Relaxed structures: PdSe2 on SnS

In the stack, the two sheets are strained by up to about 3% to share a cell.

The stack (Pd14S26Se28Sn26), relaxed in r2SCAN+rVV10:
94
Lattice="12.8286 0 0 -2.1687 17.7456 0 0 0 21.6486" pbc="T T F"
Sn 1.219 2.533 7.041
Sn 5.015 3.892 7.037
Sn 8.787 5.249 7.049
Sn -0.263 6.611 7.038
Sn 7.286 9.353 7.004
Sn 11.093 10.71 6.991
Sn 5.803 13.465 7.047
Sn 0.535 16.177 7.006
Sn 4.342 17.55 7
Sn 10.27 1.17 7.067
Sn 3.505 7.977 7.061
Sn 2.017 12.075 7.054
Sn 9.579 14.828 7.052
S 9.771 8.396 7.291
S 3.029 15.222 7.3
S 12.75 0.214 7.428
S 3.705 1.57 7.365
S 11.266 4.304 7.449
S 5.997 7.04 7.431
S 0.733 9.75 7.424
S 4.497 11.146 7.403
S 8.294 12.499 7.382
S -0.769 13.861 7.398
S 6.812 16.589 7.437
S 7.491 2.938 7.454
S 2.217 5.663 7.464
S 6.361 0.175 9.537
S 7.148 9.772 9.549
S 10.948 11.093 9.532
S 0.4 16.549 9.55
S 10.128 1.567 9.616
S 1.084 2.928 9.586
S 4.854 4.309 9.573
S 8.628 5.678 9.583
S -0.443 7.034 9.565
S 3.358 8.412 9.602
S 1.872 12.495 9.605
S 5.659 13.847 9.595
S 9.431 15.224 9.605
Sn 3.881 1.129 9.896
Sn 9.898 8.04 9.856
Sn 4.665 10.735 9.942
Sn 8.487 12.056 9.898
Sn -0.615 13.434 9.926
Sn 3.163 14.853 9.857
Sn 7.635 2.508 9.994
Sn 11.428 3.895 10.004
Sn 2.374 5.246 10.006
Sn 6.149 6.642 9.973
Sn 0.856 9.342 9.97
Sn 6.95 16.168 9.981
Sn -2.073 17.533 9.966
Se 11.181 12.41 13.046
Se 3.24 2.279 13.135
Se -0.048 2.463 13.081
Se 8.441 4.79 13.074
Se 5.121 4.993 13.106
Se 0.796 7.351 13.083
Se 10.337 7.514 13.147
Se 5.975 9.882 13.104
Se 2.703 10.085 13.09
Se 7.82 12.625 13.094
Se 0.251 15.148 13.095
Se 8.725 17.468 13.06
Se 5.421 17.653 13.053
Se 3.533 14.909 13.167
Pd 0.32 0.161 13.833
Pd 9.319 1.427 13.826
Pd 6.865 6.506 13.839
Pd 8.235 10.315 13.837
Pd 9.602 14.115 13.819
Pd 5.504 2.704 13.866
Pd 1.672 3.989 13.866
Pd 10.692 5.221 13.87
Pd 3.048 7.78 13.855
Pd -0.771 9.055 13.861
Pd 4.417 11.588 13.918
Pd 0.599 12.85 13.861
Pd 5.789 15.376 13.887
Pd 1.969 16.656 13.874
Se 5.873 0.418 14.644
Se 11.042 2.924 14.647
Se 7.756 3.128 14.645
Se 0.951 10.559 14.638
Se 10.478 10.754 14.638
Se -1.509 15.62 14.634
Se 8.046 15.813 14.644
Se 2.552 0.59 14.675
Se 3.393 5.497 14.673
Se 0.101 5.681 14.656
Se 8.567 8.029 14.656
Se 5.294 8.195 14.658
Se 2.823 13.251 14.745
Se 6.129 13.101 14.75
